Relaxed structures: R-3c Ti2O3(01-12) on I41/a CaMoO4(001)

1 cell of Ti2O3(01-12) on 1 of CaMoO4(001), with [01-1-1] along [100]; the film is strained by +2.3% and −4.4% in the plane and +1.1% along its normal. The learned potential PET-MAD placed the film on the substrate, for up to three pairs of terminations. DFT then relaxed up to 6 Å on each side of the interface, with the rest of the substrate held and the rest of the film rigid, and the same atoms of each slab alone.

The interface (7 Ca, 7 Mo, 52 O and 16 Ti atoms), relaxed in r2SCAN+rVV10:
82
Lattice="5.2092 0 0 0 5.2092 0 0 0 48" pbc="T T F"
O 4.327 1.164 7.157
O 0.876 4.057 7.155
Mo 5.205 0.004 8.131
Ca 2.602 2.605 8.184
O 1.283 0.893 9.034
O 3.923 4.317 9.033
O 3.955 1.758 9.97
O 1.255 3.451 9.972
Ca 2.603 0 10.907
Mo 0 2.604 10.912
O 0.802 1.357 11.884
O 4.406 3.852 11.883
O 3.404 1.343 12.793
O 1.805 3.866 12.793
Ca 0 0 13.761
Mo 2.605 2.605 13.761
O 1.343 1.805 14.729
O 3.866 3.404 14.729
O 3.866 0.799 15.619
O 1.343 4.41 15.619
Mo 2.605 0 16.587
Ca 0 2.605 16.587
O 1.805 1.262 17.555
O 3.404 3.947 17.555
O 4.41 1.262 18.445
O 0.799 3.947 18.445
Mo 0 0 19.413
Ca 2.605 2.605 19.413
O 1.262 0.799 20.381
O 3.947 4.41 20.381
O 4.003 1.766 21.256
O 1.215 3.442 21.262
Mo 0.008 2.596 22.248
Ca 2.617 5.207 22.219
O 1.008 1.475 23.242
O 4.257 3.741 23.249
O 3.59 1.201 24.007
O 1.69 4.018 24.045
Mo 2.636 2.6 24.654
Ca 0.036 0.009 25.032
O 1.487 1.823 25.95
O 3.79 3.31 25.966
O 3.333 0.387 27.439
O 0.682 4.712 27.377
Ti 1.567 1.194 27.701
Ti 4.121 3.882 27.702
O 0.038 2.253 28.476
O 2.645 2.827 28.543
Ti 3.751 1.222 29.216
Ti 1.135 3.878 29.203
O 1.919 0.441 29.689
O 4.518 4.63 29.682
O 1.148 3.044 31.048
O 3.75 2.04 31.061
Ti 1.913 1.254 31.511
Ti 4.523 3.83 31.506
O 0.38 0.24 32.241
O 2.985 4.844 32.239
Ti 4.042 1.264 32.943
Ti 1.44 3.824 32.941
O 2.212 2.031 33.406
O 4.818 3.044 33.403
O 4.093 0.435 34.784
O 1.488 4.63 34.782
Ti 2.261 1.201 35.246
Ti 4.866 3.852 35.244
O 0.717 2.243 35.971
O 3.317 2.828 35.971
Ti 4.384 1.193 36.662
Ti 1.779 3.873 36.663
O 2.556 0.434 37.161
O 5.161 4.634 37.159
O 4.501 2.043 38.488
O 1.898 3.032 38.492
Ti 2.693 1.235 39.025
Ti 0.086 3.838 39.027
O 1.153 0.212 39.825
O 3.758 4.861 39.835
Ti 4.854 1.408 40.304
Ti 2.247 3.663 40.309
O 3.154 2.07 40.844
O 0.548 3.004 40.845

The strained slab of R-3c Ti2O3(01-12) alone (24 O and 16 Ti atoms), relaxed in r2SCAN+rVV10:
40
Lattice="5.2092 0 0 0 5.2092 0 0 0 26.88" pbc="T T F"
O 3.447 0.393 6.695
O 0.842 4.691 6.695
Ti 1.729 1.082 7.226
Ti 4.333 4.001 7.226
O 0.187 2.233 7.718
O 2.792 2.851 7.718
Ti 3.848 1.246 8.5
Ti 1.243 3.838 8.499
O 2.072 0.411 9.043
O 4.677 4.672 9.043
O 3.867 2.054 10.385
O 1.263 3.03 10.385
Ti 2.06 1.263 10.879
Ti 4.666 3.821 10.878
O 0.508 0.249 11.58
O 3.114 4.834 11.579
Ti 4.16 1.264 12.286
Ti 1.559 3.824 12.284
O 2.331 2.031 12.749
O 4.936 3.045 12.746
O 4.212 0.435 14.127
O 1.607 4.63 14.125
Ti 2.379 1.201 14.589
Ti 4.985 3.852 14.587
O 0.835 2.243 15.315
O 3.436 2.829 15.314
Ti 4.502 1.193 16.005
Ti 1.897 3.873 16.006
O 2.674 0.434 16.504
O 0.07 4.634 16.502
O 4.62 2.044 17.831
O 2.017 3.032 17.835
Ti 2.811 1.235 18.369
Ti 0.204 3.838 18.37
O 1.272 0.212 19.168
O 3.877 4.861 19.178
Ti 4.973 1.408 19.647
Ti 2.365 3.663 19.652
O 3.272 2.071 20.187
O 0.666 3.004 20.188
